Relaxed structures from a DFT study of the reaction MoCl5 → MoCl4* + Cl* (dissociative adsorption) on bare monoclinic HfO2(-111)

They can include metastable forms and reference structures, such as a clean host or a free molecule. Learned potentials proposed many of the starting structures, and made any amorphous part.

A slab (Cl5Hf36MoO72, net moment 1 μB), relaxed in r2SCAN+rVV10 with the first 36 atoms held:
114
Lattice="11.8704 0 0 -4.9449 11.0328 0 0 0 25" pbc="T T F"
O 7.925 3.174 6
O 2.319 6.852 6
O -3.286 10.529 6
O 10.59 0.415 6.448
O 4.985 4.093 6.448
O -0.62 7.771 6.448
O 4.385 0.5 6.553
O -1.22 4.177 6.553
O 5.045 7.855 6.553
O 8.164 0.628 6.949
Hf 9.442 2.306 6.904
O 2.559 4.306 6.949
Hf 3.837 5.984 6.904
O -3.046 7.983 6.949
Hf -1.768 9.662 6.904
O 1.771 1.988 7.136
O 8.036 5.665 7.136
O 2.431 9.343 7.136
Hf 3.791 2.556 7.16
Hf -1.815 6.234 7.16
Hf 4.451 9.911 7.16
Hf 6.25 0.095 7.445
Hf 0.579 0.316 7.425
Hf 0.645 3.773 7.445
Hf 6.844 3.994 7.425
Hf 6.91 7.45 7.445
Hf 1.239 7.671 7.425
O 5.826 2.099 7.943
O 0.221 5.776 7.943
O 6.486 9.454 7.943
O -0.571 2.208 8.154
O 5.695 5.886 8.154
O 0.089 9.564 8.154
O 8.513 3.061 8.492
O 2.908 6.738 8.492
O -2.697 10.416 8.492
O 3.736 2.886 9.131
O -1.869 6.584 9.13
O 4.399 10.249 9.127
O 6.636 0.179 9.503
O 1.033 3.862 9.496
O 7.302 7.538 9.501
O 0.225 0.263 9.729
O 6.492 3.944 9.733
O 0.887 7.626 9.741
Hf 5.489 2.03 10.032
Hf 6.148 9.375 10.03
Hf -0.129 5.713 10.053
O 4.216 0.43 10.21
O -1.396 4.109 10.175
O 4.876 7.783 10.191
Hf -0.281 2.251 10.265
Hf 5.989 5.926 10.281
Hf 0.357 9.608 10.309
Hf 8.539 3.546 10.502
Hf 2.94 7.173 10.467
Hf -2.677 10.899 10.491
O 9.647 1.677 10.567
O 4.046 5.341 10.557
O -1.568 9.038 10.595
Hf 8.388 0.108 10.721
Hf 2.761 3.758 10.744
Hf -2.82 7.419 10.764
O 1.756 1.843 11.028
O 8.024 5.517 11.047
O 2.448 9.176 11.018
O 7.22 1.921 11.275
O 1.628 5.594 11.277
O -3.984 9.282 11.28
O 4.519 2.884 11.646
O -1.117 6.537 11.648
O 5.177 10.246 11.632
O -0.266 2.753 12.264
O 6.007 6.41 12.292
O 0.438 10.082 12.349
O 8.818 3.554 12.609
O 3.252 7.241 12.596
O -2.365 10.97 12.62
O 2.412 3.697 12.819
O 3.075 11.023 12.804
O -3.187 7.352 12.86
Hf 2.19 9.032 13.117
Hf 1.383 1.82 13.326
Hf 7.602 1.981 13.336
Hf 7.684 5.447 13.346
Hf -3.618 9.364 13.315
Hf 1.997 5.686 13.359
O 0.867 7.494 13.388
O 0.219 0.127 13.565
Hf 4.475 3.236 13.612
O 6.486 3.759 13.628
Hf 5.132 10.602 13.603
Hf -1.144 6.921 13.693
O 0.104 5.158 13.828
O 5.718 1.39 13.896
Hf -1.201 3.496 13.865
Hf 5.097 7.14 13.909
O 6.37 8.841 13.889
Hf -0.665 10.885 13.895
O -1.723 9.014 14.102
O 9.475 1.591 14.197
O 3.925 5.237 14.154
O 3.938 9.056 14.217
O 3.255 1.717 14.267
O -2.342 5.325 14.303
O 0.311 2.604 14.76
O 6.61 6.257 14.781
O 1.03 9.639 14.86
Cl 2.574 7.235 16.218
Cl -0.622 7.297 16.255
Cl -0.709 10.858 16.537
Mo 1.107 9.069 16.568
Cl 2.852 10.478 17.09
Cl 0.526 8.906 18.758

A slab (Cl5Hf36MoO72, net moment 1 μB), relaxed in r2SCAN+rVV10 with the first 36 atoms held:
114
Lattice="11.8704 0 0 -4.9449 11.0328 0 0 0 25" pbc="T T F"
O 7.925 3.174 6
O 2.319 6.852 6
O -3.286 10.529 6
O 10.59 0.415 6.448
O 4.985 4.093 6.448
O -0.62 7.771 6.448
O 4.385 0.5 6.553
O -1.22 4.177 6.553
O 5.045 7.855 6.553
O 8.164 0.628 6.949
Hf 9.442 2.306 6.904
O 2.559 4.306 6.949
Hf 3.837 5.984 6.904
O -3.046 7.983 6.949
Hf -1.768 9.662 6.904
O 1.771 1.988 7.136
O 8.036 5.665 7.136
O 2.431 9.343 7.136
Hf 3.791 2.556 7.16
Hf -1.815 6.234 7.16
Hf 4.451 9.911 7.16
Hf 6.25 0.095 7.445
Hf 0.579 0.316 7.425
Hf 0.645 3.773 7.445
Hf 6.844 3.994 7.425
Hf 6.91 7.45 7.445
Hf 1.239 7.671 7.425
O 5.826 2.099 7.943
O 0.221 5.776 7.943
O 6.486 9.454 7.943
O -0.571 2.208 8.154
O 5.695 5.886 8.154
O 0.089 9.564 8.154
O 8.513 3.061 8.492
O 2.908 6.738 8.492
O -2.697 10.416 8.492
O 3.727 2.868 9.124
O -1.87 6.571 9.132
O 4.397 10.256 9.135
O 6.635 0.168 9.508
O 1.026 3.858 9.489
O 7.298 7.537 9.502
O 0.228 0.261 9.731
O 6.492 3.941 9.729
O 0.891 7.63 9.736
Hf 5.501 2.022 10.041
Hf -0.127 5.7 10.034
Hf 6.137 9.386 10.04
O -1.396 4.113 10.206
O 4.876 7.785 10.192
O 4.229 0.422 10.265
Hf -0.279 2.246 10.269
Hf 5.985 5.916 10.271
Hf 0.36 9.602 10.315
Hf 8.529 3.525 10.512
O 4.033 5.352 10.539
Hf 2.938 7.188 10.457
Hf -2.677 10.886 10.495
O 9.659 1.677 10.57
O -1.58 9.028 10.557
Hf 2.761 3.759 10.726
Hf -2.839 7.429 10.744
Hf 8.388 0.115 10.756
O 1.764 1.829 11.04
O 8.035 5.506 11.04
O 2.447 9.187 11.039
O 7.233 1.918 11.272
O 1.608 5.596 11.269
O -3.986 9.281 11.29
O 4.505 2.936 11.594
O -1.067 6.594 11.646
O 5.181 10.245 11.658
O -0.242 2.767 12.261
O 6.009 6.392 12.277
O 0.385 9.905 12.389
O 8.793 3.55 12.648
O 3.199 7.221 12.56
O -2.347 10.916 12.642
O 2.429 3.697 12.811
O -3.187 7.337 12.825
O 3.078 11.017 12.842
Hf 2.188 9.024 13.148
Hf 1.379 1.804 13.334
Hf 7.688 5.429 13.334
Hf 2.002 5.678 13.337
Hf -3.604 9.327 13.342
Hf 7.597 1.98 13.432
O 5.591 1.382 13.543
O 0.237 0.104 13.579
Hf 4.457 3.215 13.564
O 6.449 3.767 13.582
Hf -1.126 6.907 13.621
Hf 5.143 10.574 13.651
O 0.101 5.168 13.811
O 0.929 7.513 13.753
Hf -1.199 3.474 13.857
Hf 5.103 7.106 13.888
O 6.394 8.819 13.912
Hf -0.662 10.89 13.886
O 9.591 1.574 14.091
O 3.874 5.293 14.199
O -1.71 8.918 14.184
O 3.95 8.94 14.192
O 3.236 1.717 14.275
O -2.321 5.361 14.303
O 0.328 2.619 14.761
O 6.618 6.239 14.77
O 1.418 10.165 14.872
Cl 7.141 1.905 16.01
Cl -0.704 10.864 16.468
Mo 1.845 10.478 16.59
Cl 4.161 10.43 16.69
Cl 1.684 8.276 17.197
Cl 6.433 0.244 18.691

A slab (Cl5Hf36MoO72, net moment 1 μB), relaxed in r2SCAN+rVV10 with the first 36 atoms held:
114
Lattice="11.8704 0 0 -4.9449 11.0328 0 0 0 25" pbc="T T F"
O 7.925 3.174 6
O 2.319 6.852 6
O -3.286 10.529 6
O 10.59 0.415 6.448
O 4.985 4.093 6.448
O -0.62 7.771 6.448
O 4.385 0.5 6.553
O -1.22 4.177 6.553
O 5.045 7.855 6.553
O 8.164 0.628 6.949
Hf 9.442 2.306 6.904
O 2.559 4.306 6.949
Hf 3.837 5.984 6.904
O -3.046 7.983 6.949
Hf -1.768 9.662 6.904
O 1.771 1.988 7.136
O 8.036 5.665 7.136
O 2.431 9.343 7.136
Hf 3.791 2.556 7.16
Hf -1.815 6.234 7.16
Hf 4.451 9.911 7.16
Hf 6.25 0.095 7.445
Hf 0.579 0.316 7.425
Hf 0.645 3.773 7.445
Hf 6.844 3.994 7.425
Hf 6.91 7.45 7.445
Hf 1.239 7.671 7.425
O 5.826 2.099 7.943
O 0.221 5.776 7.943
O 6.486 9.454 7.943
O -0.571 2.208 8.154
O 5.695 5.886 8.154
O 0.089 9.564 8.154
O 8.513 3.061 8.492
O 2.908 6.738 8.492
O -2.697 10.416 8.492
O 3.736 2.887 9.131
O -1.869 6.584 9.13
O 4.399 10.249 9.126
O 6.636 0.179 9.503
O 1.033 3.862 9.496
O 7.302 7.538 9.501
O 0.225 0.263 9.729
O 6.492 3.944 9.733
O 0.887 7.626 9.742
Hf 5.488 2.03 10.032
Hf 6.148 9.376 10.03
Hf -0.128 5.713 10.053
O 4.216 0.43 10.21
O -1.396 4.109 10.175
O 4.876 7.783 10.191
Hf -0.281 2.251 10.265
Hf 5.989 5.926 10.281
Hf 0.357 9.608 10.309
Hf 8.539 3.547 10.502
Hf 2.939 7.173 10.467
Hf -2.677 10.9 10.491
O 9.647 1.677 10.567
O 4.046 5.341 10.557
O -1.568 9.037 10.596
Hf 8.387 0.108 10.72
Hf 2.761 3.758 10.744
Hf -2.82 7.42 10.764
O 1.756 1.843 11.028
O 8.024 5.517 11.047
O 2.448 9.176 11.018
O 7.22 1.921 11.275
O 1.628 5.593 11.277
O -3.984 9.283 11.28
O 4.519 2.884 11.646
O -1.118 6.536 11.648
O 5.177 10.246 11.632
O -0.266 2.753 12.264
O 6.007 6.411 12.292
O 0.438 10.083 12.349
O 8.818 3.554 12.609
O 3.253 7.241 12.597
O -2.365 10.969 12.62
O 2.412 3.698 12.82
O 3.075 11.024 12.804
O -3.187 7.352 12.859
Hf 2.19 9.033 13.117
Hf 1.383 1.82 13.326
Hf 7.602 1.982 13.335
Hf 7.684 5.448 13.346
Hf -3.617 9.364 13.315
Hf 1.997 5.686 13.36
O 0.867 7.494 13.385
O 0.22 0.127 13.565
Hf 4.475 3.236 13.612
O 6.487 3.759 13.628
Hf 5.132 10.603 13.603
Hf -1.144 6.921 13.69
O 0.104 5.159 13.828
O 5.718 1.39 13.897
Hf -1.201 3.497 13.865
Hf 5.097 7.14 13.909
O 6.371 8.841 13.889
Hf -0.664 10.885 13.895
O -1.723 9.014 14.102
O 9.475 1.591 14.197
O 3.926 5.236 14.153
O 3.938 9.056 14.216
O 3.255 1.716 14.268
O -2.342 5.326 14.303
O 0.311 2.605 14.76
O 6.61 6.258 14.781
O 1.032 9.638 14.859
Cl 2.572 7.226 16.207
Cl -0.62 7.296 16.256
Cl -0.702 10.857 16.538
Mo 1.109 9.064 16.566
Cl 2.858 10.467 17.089
Cl 0.53 8.9 18.757

A slab (Cl5Hf36MoO72, net moment 1 μB), relaxed in r2SCAN+rVV10 with the first 36 atoms held:
114
Lattice="11.8704 0 0 -4.9449 11.0328 0 0 0 25" pbc="T T F"
O 7.924 3.174 6
O 2.319 6.852 6
O -3.286 10.529 6
O 10.59 0.416 6.448
O 4.985 4.093 6.448
O -0.62 7.771 6.448
O 4.385 0.5 6.553
O -1.22 4.177 6.553
O 5.045 7.855 6.553
O 8.164 0.628 6.949
Hf 9.442 2.306 6.904
O 2.559 4.306 6.949
Hf 3.837 5.984 6.904
O -3.046 7.983 6.949
Hf -1.768 9.662 6.904
O 1.771 1.988 7.136
O 8.036 5.665 7.136
O 2.431 9.343 7.136
Hf 3.79 2.556 7.16
Hf -1.815 6.234 7.16
Hf 4.451 9.911 7.16
Hf 6.25 0.095 7.445
Hf 0.579 0.316 7.425
Hf 0.645 3.773 7.445
Hf 6.844 3.994 7.425
Hf 6.91 7.45 7.445
Hf 1.239 7.671 7.425
O 5.826 2.098 7.943
O 0.221 5.776 7.943
O 6.486 9.454 7.943
O -0.571 2.208 8.154
O 5.695 5.886 8.154
O 0.09 9.564 8.154
O 8.513 3.06 8.492
O 2.908 6.738 8.492
O -2.697 10.416 8.492
O 3.736 2.887 9.131
O -1.868 6.584 9.13
O 4.399 10.249 9.127
O 6.636 0.179 9.503
O 1.033 3.862 9.496
O 7.302 7.538 9.501
O 0.225 0.263 9.729
O 6.492 3.944 9.733
O 0.887 7.626 9.742
Hf 5.489 2.03 10.032
Hf 6.149 9.376 10.03
Hf -0.128 5.713 10.053
O 4.217 0.429 10.209
O -1.395 4.108 10.175
O 4.876 7.783 10.191
Hf -0.281 2.251 10.265
Hf 5.989 5.926 10.281
Hf 0.357 9.608 10.309
Hf 8.539 3.547 10.502
Hf 2.94 7.173 10.467
Hf -2.677 10.9 10.491
O 9.647 1.677 10.567
O 4.046 5.341 10.557
O -1.568 9.037 10.595
Hf 8.387 0.108 10.721
Hf 2.761 3.757 10.744
Hf -2.82 7.419 10.764
O 1.757 1.843 11.028
O 8.024 5.517 11.047
O 2.448 9.176 11.018
O 7.22 1.921 11.275
O 1.629 5.593 11.278
O -3.983 9.282 11.28
O 4.519 2.884 11.646
O -1.118 6.536 11.648
O 5.177 10.246 11.632
O -0.266 2.754 12.265
O 6.008 6.411 12.293
O 0.438 10.083 12.349
O 8.819 3.554 12.609
O 3.253 7.241 12.597
O -2.364 10.97 12.62
O 2.412 3.697 12.82
O 3.075 11.023 12.804
O -3.187 7.352 12.86
Hf 2.191 9.033 13.116
Hf 1.383 1.821 13.327
Hf 7.603 1.982 13.335
Hf 7.683 5.448 13.347
Hf -3.617 9.364 13.315
Hf 1.997 5.686 13.361
O 0.866 7.494 13.384
O 0.22 0.127 13.565
Hf 4.475 3.235 13.612
O 6.487 3.759 13.628
Hf 5.133 10.602 13.603
Hf -1.144 6.921 13.692
O 0.104 5.158 13.828
O 5.718 1.39 13.896
Hf -1.201 3.497 13.865
Hf 5.097 7.14 13.909
O 6.371 8.841 13.888
Hf -0.664 10.885 13.895
O -1.723 9.014 14.102
O 9.475 1.591 14.197
O 3.927 5.236 14.153
O 3.939 9.056 14.216
O 3.255 1.716 14.268
O -2.342 5.325 14.303
O 0.31 2.604 14.76
O 6.61 6.258 14.781
O 1.031 9.636 14.861
Cl 2.57 7.223 16.204
Cl -0.626 7.296 16.255
Cl -0.704 10.856 16.54
Mo 1.107 9.063 16.567
Cl 2.857 10.462 17.095
Cl 0.527 8.895 18.758

A slab (Cl5Hf36MoO72, net moment 1 μB), relaxed in r2SCAN+rVV10 with the first 36 atoms held:
114
Lattice="11.8704 0 0 -4.9449 11.0328 0 0 0 25" pbc="T T F"
O 7.925 3.174 6
O 2.319 6.852 6
O -3.286 10.529 6
O 10.59 0.415 6.448
O 4.985 4.093 6.448
O -0.62 7.771 6.448
O 4.385 0.5 6.553
O -1.22 4.177 6.553
O 5.045 7.855 6.553
O 8.164 0.628 6.949
Hf 9.442 2.306 6.904
O 2.559 4.306 6.949
Hf 3.837 5.984 6.904
O -3.046 7.983 6.949
Hf -1.768 9.662 6.904
O 1.771 1.988 7.136
O 8.036 5.665 7.136
O 2.431 9.343 7.136
Hf 3.791 2.556 7.16
Hf -1.815 6.234 7.16
Hf 4.451 9.911 7.16
Hf 6.25 0.095 7.445
Hf 0.579 0.316 7.425
Hf 0.645 3.773 7.445
Hf 6.844 3.994 7.425
Hf 6.91 7.45 7.445
Hf 1.239 7.671 7.425
O 5.826 2.099 7.943
O 0.221 5.776 7.943
O 6.486 9.454 7.943
O -0.571 2.208 8.154
O 5.695 5.886 8.154
O 0.089 9.564 8.154
O 8.513 3.061 8.492
O 2.908 6.738 8.492
O -2.697 10.416 8.492
O 3.728 2.857 9.127
O -1.867 6.572 9.126
O 4.39 10.245 9.131
O 6.632 0.173 9.507
O 1.031 3.865 9.493
O 7.293 7.533 9.502
O 0.224 0.26 9.729
O 6.488 3.938 9.73
O 0.885 7.627 9.734
Hf 5.505 2.021 10.039
Hf -0.123 5.702 10.03
Hf 6.133 9.387 10.039
O -1.4 4.114 10.187
O 4.886 7.775 10.225
O 4.23 0.418 10.279
Hf -0.28 2.248 10.259
Hf 5.984 5.914 10.293
Hf 0.353 9.604 10.319
Hf 8.527 3.527 10.51
O 4.027 5.348 10.529
Hf 2.945 7.18 10.457
Hf -2.679 10.883 10.496
O 9.656 1.681 10.567
O -1.577 9.023 10.567
Hf 2.766 3.755 10.726
Hf -2.845 7.421 10.735
Hf 8.389 0.12 10.75
O 1.768 1.823 11.027
O 8.026 5.505 11.028
O 2.434 9.18 11.011
O 7.226 1.917 11.286
O 1.624 5.621 11.274
O -3.983 9.277 11.277
O 4.53 2.938 11.606
O -1.086 6.569 11.633
O 5.172 10.255 11.636
O -0.228 2.799 12.234
O 5.965 6.272 12.334
O 0.397 9.911 12.426
O 8.767 3.565 12.638
O 3.248 7.272 12.611
O -2.373 10.91 12.646
O 2.412 3.697 12.785
O -3.228 7.303 12.802
O 3.057 11.006 12.827
Hf 2.152 9.022 13.094
Hf 1.379 1.817 13.313
Hf 7.685 5.395 13.334
Hf 2.017 5.675 13.335
Hf -3.624 9.297 13.324
Hf 7.594 1.947 13.441
O 0.254 0.094 13.553
Hf 4.47 3.214 13.574
Hf -1.135 6.899 13.599
Hf 5.197 10.65 13.635
O 5.611 1.335 13.651
O 6.482 3.709 13.73
O 0.913 7.488 13.657
Hf -1.189 3.496 13.832
O 0.126 5.164 13.828
O 6.335 8.777 13.799
Hf -0.736 10.907 13.931
O 9.637 1.606 13.987
Hf 5.119 7.068 13.99
O -1.728 8.863 14.103
O 3.22 1.752 14.234
O 3.898 5.22 14.16
O -2.315 5.351 14.295
O 3.889 9.116 14.298
O 0.315 2.61 14.739
O 6.65 6.227 14.807
O 1.554 9.655 15.134
Cl 7.529 1.196 15.99
Mo 2.999 9.727 16.109
Cl -0.934 10.769 16.318
Cl 3.53 7.414 16.439
Cl 5.295 10.48 16.368
Cl 2.446 9.912 18.284

A slab (Cl5Hf36MoO72, net moment 1 μB), relaxed in r2SCAN+rVV10 with the first 36 atoms held:
114
Lattice="11.8704 0 0 -4.9449 11.0328 0 0 0 25" pbc="T T F"
O 7.925 3.174 6
O 2.319 6.852 6
O -3.286 10.529 6
O 10.59 0.415 6.448
O 4.985 4.093 6.448
O -0.62 7.771 6.448
O 4.385 0.5 6.553
O -1.22 4.177 6.553
O 5.045 7.855 6.553
O 8.164 0.628 6.949
Hf 9.442 2.306 6.904
O 2.559 4.306 6.949
Hf 3.837 5.984 6.904
O -3.046 7.983 6.949
Hf -1.768 9.662 6.904
O 1.771 1.988 7.136
O 8.036 5.665 7.136
O 2.431 9.343 7.136
Hf 3.791 2.556 7.16
Hf -1.815 6.234 7.16
Hf 4.451 9.911 7.16
Hf 6.25 0.095 7.445
Hf 0.579 0.316 7.425
Hf 0.645 3.773 7.445
Hf 6.844 3.994 7.425
Hf 6.91 7.45 7.445
Hf 1.239 7.671 7.425
O 5.826 2.099 7.943
O 0.221 5.776 7.943
O 6.486 9.454 7.943
O -0.571 2.208 8.154
O 5.695 5.886 8.154
O 0.089 9.564 8.154
O 8.513 3.061 8.492
O 2.908 6.738 8.492
O -2.697 10.416 8.492
O 3.736 2.892 9.131
O -1.871 6.594 9.134
O 4.402 10.259 9.118
O 6.633 0.177 9.499
O 1.035 3.869 9.497
O 7.307 7.535 9.502
O 0.217 0.262 9.731
O 6.499 3.95 9.733
O 0.887 7.63 9.735
Hf 5.484 2.029 10.026
Hf -0.128 5.715 10.043
Hf 6.161 9.37 10.04
O 4.215 0.428 10.219
O -1.396 4.111 10.163
O 4.876 7.775 10.166
Hf -0.273 2.253 10.275
Hf 5.989 5.928 10.279
Hf 0.351 9.613 10.299
Hf 8.543 3.554 10.502
Hf 2.944 7.17 10.459
Hf -2.701 10.89 10.491
O 9.658 1.676 10.596
O 4.048 5.342 10.567
O -1.56 9.039 10.589
Hf 8.39 0.11 10.701
Hf 2.753 3.76 10.751
Hf -2.837 7.449 10.782
O 1.766 1.843 11.025
O 2.439 9.174 11.017
O 8.031 5.525 11.063
O 7.22 1.925 11.27
O 1.628 5.613 11.284
O -3.977 9.283 11.291
O 4.528 2.889 11.636
O -1.114 6.543 11.643
O 5.109 10.174 11.611
O -0.226 2.825 12.255
O 6.026 6.446 12.286
O 0.47 10.112 12.369
O 8.835 3.559 12.606
O 3.27 7.262 12.59
O -2.339 10.964 12.603
O 2.415 3.708 12.827
O 3.081 11.026 12.797
O -3.192 7.384 12.89
Hf 2.221 9.048 13.091
O 0.149 0.169 13.242
Hf 1.381 1.813 13.349
Hf 7.604 1.982 13.326
Hf 7.703 5.464 13.342
Hf 2.029 5.697 13.38
Hf -3.588 9.402 13.438
O 0.909 7.535 13.47
Hf 4.502 3.258 13.589
O 6.512 3.765 13.624
Hf -1.11 6.907 13.637
Hf 5.137 10.62 13.564
Hf -1.194 3.509 13.848
O 0.134 5.161 13.83
Hf -0.719 10.889 13.826
O 5.74 1.37 13.942
Hf 5.122 7.165 13.901
O -1.502 8.926 13.943
O 6.367 8.891 13.91
O 3.981 5.242 14.111
O 9.472 1.589 14.189
O 3.304 1.757 14.226
O -2.329 5.331 14.303
O 3.908 9.064 14.264
O 0.282 2.573 14.765
O 6.622 6.277 14.779
O 1.035 9.751 15.089
Cl -3.002 10.588 15.631
Cl 2.45 6.778 16.041
Cl -0.649 7.175 16.389
Mo 1.131 8.741 16.495
Cl 2.989 9.415 17.625
Cl -0.124 9.778 18.065

A slab (Cl5Hf36MoO72, net moment 1 μB), relaxed in r2SCAN+rVV10 with the first 36 atoms held:
114
Lattice="11.8704 0 0 -4.9449 11.0328 0 0 0 25" pbc="T T F"
O 7.924 3.174 6
O 2.319 6.852 6
O -3.286 10.529 6
O 10.59 0.416 6.448
O 4.985 4.093 6.448
O -0.62 7.771 6.448
O 4.385 0.5 6.553
O -1.22 4.177 6.553
O 5.045 7.855 6.553
O 8.164 0.628 6.949
Hf 9.442 2.306 6.904
O 2.559 4.306 6.949
Hf 3.837 5.984 6.904
O -3.046 7.983 6.949
Hf -1.768 9.662 6.904
O 1.771 1.988 7.136
O 8.036 5.665 7.136
O 2.431 9.343 7.136
Hf 3.79 2.556 7.16
Hf -1.815 6.234 7.16
Hf 4.451 9.911 7.16
Hf 6.25 0.095 7.445
Hf 0.579 0.316 7.425
Hf 0.645 3.773 7.445
Hf 6.844 3.994 7.425
Hf 6.91 7.45 7.445
Hf 1.239 7.671 7.425
O 5.826 2.098 7.943
O 0.221 5.776 7.943
O 6.486 9.454 7.943
O -0.571 2.208 8.154
O 5.695 5.886 8.154
O 0.09 9.564 8.154
O 8.513 3.06 8.492
O 2.908 6.738 8.492
O -2.697 10.416 8.492
O 3.728 2.857 9.127
O -1.867 6.572 9.127
O 4.39 10.245 9.131
O 6.632 0.173 9.507
O 1.031 3.865 9.492
O 7.293 7.533 9.502
O 0.225 0.26 9.729
O 6.488 3.938 9.729
O 0.886 7.627 9.734
Hf 5.505 2.021 10.039
Hf -0.123 5.702 10.031
Hf 6.133 9.387 10.04
O -1.4 4.114 10.187
O 4.886 7.775 10.225
O 4.23 0.418 10.279
Hf -0.28 2.248 10.259
Hf 5.984 5.914 10.294
Hf 0.353 9.604 10.319
Hf 8.527 3.527 10.51
O 4.027 5.348 10.529
Hf 2.945 7.18 10.458
Hf -2.679 10.883 10.496
O 9.656 1.681 10.567
O -1.576 9.023 10.567
Hf 2.766 3.755 10.726
Hf -2.845 7.422 10.735
Hf 8.389 0.12 10.75
O 1.768 1.823 11.027
O 8.026 5.505 11.028
O 2.435 9.18 11.011
O 7.226 1.917 11.286
O 1.624 5.621 11.274
O -3.983 9.277 11.277
O 4.53 2.938 11.605
O -1.086 6.569 11.633
O 5.172 10.255 11.636
O -0.228 2.799 12.234
O 5.965 6.273 12.334
O 0.397 9.912 12.426
O 8.767 3.565 12.638
O 3.247 7.272 12.611
O -2.373 10.91 12.646
O 2.412 3.697 12.784
O -3.228 7.303 12.802
O 3.057 11.007 12.826
Hf 2.152 9.022 13.095
Hf 1.379 1.817 13.312
Hf 7.686 5.395 13.333
Hf 2.017 5.675 13.336
Hf -3.624 9.297 13.324
Hf 7.594 1.947 13.441
O 0.255 0.094 13.553
Hf 4.471 3.215 13.573
Hf -1.134 6.898 13.599
Hf 5.197 10.65 13.635
O 5.611 1.335 13.652
O 6.482 3.71 13.73
O 0.913 7.488 13.656
Hf -1.188 3.495 13.832
O 0.126 5.165 13.829
O 6.335 8.777 13.8
Hf -0.736 10.907 13.931
O 9.637 1.607 13.987
Hf 5.12 7.068 13.991
O -1.727 8.863 14.104
O 3.221 1.752 14.233
O 3.898 5.219 14.16
O -2.314 5.351 14.295
O 3.889 9.118 14.297
O 0.316 2.61 14.739
O 6.65 6.227 14.807
O 1.553 9.656 15.133
Cl 7.528 1.198 15.99
Mo 2.998 9.727 16.109
Cl -0.936 10.77 16.318
Cl 3.526 7.413 16.437
Cl 5.294 10.479 16.369
Cl 2.444 9.912 18.285
